Relaxed structures: TiNiC

In TiNiC, every Ti atom was replaced by V or Hf. Each began in the structure of TiNiC, and the atoms and the lattice relaxed within its symmetry.

TiNiC (P-62m), relaxed in MS1 (VASP):
{"group": "P-62m", "cell": {"a": 5.648, "c": 3.145}, "sites": [["C", "1a", 0, 0, 0], ["C", "2d", "1/3", "2/3", 0.5], ["Ni", "3g", 0, 0.7443, 0.5], ["Ti", "3f", 0, 0.4052, 0]]}

TiNiC (P-62m), relaxed in r2SCAN+rVV10 (our DFT code):
{"group": "P-62m", "cell": {"a": 5.617, "c": 3.151}, "sites": [["C", "1a", 0, 0, 0], ["C", "2d", "1/3", "2/3", 0.5], ["Ni", "3g", 0, 0.7433, 0.5], ["Ti", "3f", 0, 0.405, 0]]}

VNiC (P-62m), spin-polarized, relaxed in PBEsol (our DFT code):
{"group": "P-62m", "cell": {"a": 5.4, "c": 3.151}, "sites": [["C", "1a", 0, 0, 0], ["C", "2d", "1/3", "2/3", 0.5], ["Ni", "3g", 0, 0.7392, 0.5], ["V", "3f", 0, 0.4039, 0]]}

VNiC (P-62m), spin-polarized, relaxed in r2SCAN+rVV10 (our DFT code):
{"group": "P-62m", "cell": {"a": 5.423, "c": 3.153}, "sites": [["C", "1a", 0, 0, 0], ["C", "2d", "1/3", "2/3", 0.5], ["Ni", "3g", 0, 0.7391, 0.5], ["V", "3f", 0, 0.4042, 0]]}

HfNiC (P-62m), relaxed in PBEsol (our DFT code):
{"group": "P-62m", "cell": {"a": 5.887, "c": 3.278}, "sites": [["C", "1a", 0, 0, 0], ["C", "2d", "1/3", "2/3", 0.5], ["Hf", "3f", 0, 0.4032, 0], ["Ni", "3g", 0, 0.7497, 0.5]]}

HfNiC (P-62m), relaxed in MS1 (VASP):
{"group": "P-62m", "cell": {"a": 5.919, "c": 3.26}, "sites": [["C", "1a", 0, 0, 0], ["C", "2d", "1/3", "2/3", 0.5], ["Hf", "3f", 0, 0.4025, 0], ["Ni", "3g", 0, 0.7494, 0.5]]}

HfNiC (P-62m), relaxed in r2SCAN+rVV10 (our DFT code):
{"group": "P-62m", "cell": {"a": 5.911, "c": 3.28}, "sites": [["C", "1a", 0, 0, 0], ["C", "2d", "1/3", "2/3", 0.5], ["Hf", "3f", 0, 0.4018, 0], ["Ni", "3g", 0, 0.7483, 0.5]]}

VNiC (P-62m), held on the lattice of TiNiC, spin-polarized, relaxed in r2SCAN (our DFT code):
{"group": "P-62m", "cell": {"a": 5.63, "c": 3.157}, "sites": [["C", "1a", 0, 0, 0], ["C", "2d", "1/3", "2/3", 0.5], ["Ni", "3g", 0, 0.7389, 0.5], ["V", "3f", 0, 0.4036, 0]]}

VNiC (P-62m), held on the lattice of TiNiC, spin-polarized, relaxed in PBEsol (our DFT code):
{"group": "P-62m", "cell": {"a": 5.592, "c": 3.146}, "sites": [["C", "1a", 0, 0, 0], ["C", "2d", "1/3", "2/3", 0.5], ["Ni", "3g", 0, 0.7397, 0.5], ["V", "3f", 0, 0.404, 0]]}

VNiC (P-62m), held on the lattice of TiNiC, spin-polarized, relaxed in r2SCAN+rVV10 (our DFT code):
{"group": "P-62m", "cell": {"a": 5.617, "c": 3.151}, "sites": [["C", "1a", 0, 0, 0], ["C", "2d", "1/3", "2/3", 0.5], ["Ni", "3g", 0, 0.7391, 0.5], ["V", "3f", 0, 0.4039, 0]]}
